Relaxed crystal structures

HgZn2S3 (Cmc21), relaxed in r2SCAN+rVV10:
{"group": "Cmc2_1", "cell": {"a": 11.72, "b": 6.774, "c": 6.403}, "sites": [["Zn", "8b", 0.1702, 0.3364, 0], ["Hg", "4a", 0, 0.1764, 0.5002], ["S", "8b", 0.1793, 0.3461, 0.3634], ["S", "4a", 0, 0.1891, 0.8989]]}

HgZn2S3 (P61), relaxed in r2SCAN+rVV10:
{"group": "P6_1", "cell": {"a": 6.775, "c": 19.196}, "sites": [["Hg", "6a", 0.3399, 0.0054, 0], ["Zn", "6a", -0.0082, 0.3299, 0.0048], ["Zn", "6a", 0.6639, 0.6736, -0.0004], ["S", "6a", 0.3316, 0.9758, 0.1319], ["S", "6a", 0.9695, 0.3272, 0.127], ["S", "6a", 0.6855, 0.6915, 0.1216]]}
